Relaxed crystal structures

Zn3Te2I2 (P-4m2), relaxed in r2SCAN+rVV10:
{"group": "P-4m2", "cell": {"a": 4.252, "c": 12.256}, "sites": [["Zn", "1a", 0, 0, 0], ["Te", "2g", 0, 0.5, 0.1254], ["Zn", "2f", 0.5, 0.5, 0.2497], ["I", "2g", 0.5, 0, 0.3782]]}

Cd3Te2I2 (P-4m2), relaxed in r2SCAN+rVV10:
{"group": "P-4m2", "cell": {"a": 4.541, "c": 12.73}, "sites": [["Cd", "1a", 0, 0, 0], ["Te", "2g", 0, 0.5, 0.1304], ["Cd", "2f", 0.5, 0.5, 0.2598], ["I", "2g", 0.5, 0, 0.3922]]}

Cu3In3Te4I4 (P-4), relaxed in r2SCAN+rVV10:
{"group": "P-4", "cell": {"a": 6.136, "c": 12.332}, "sites": [["Cu", "1a", 0, 0, 0], ["In", "1c", 0.5, 0.5, 0], ["Te", "4h", 0.2124, 0.2528, 0.1271], ["Cu", "2g", 0, 0.5, 0.2558], ["In", "2g", 0.5, 0, 0.2489], ["I", "4h", 0.2427, 0.74, 0.3834]]}
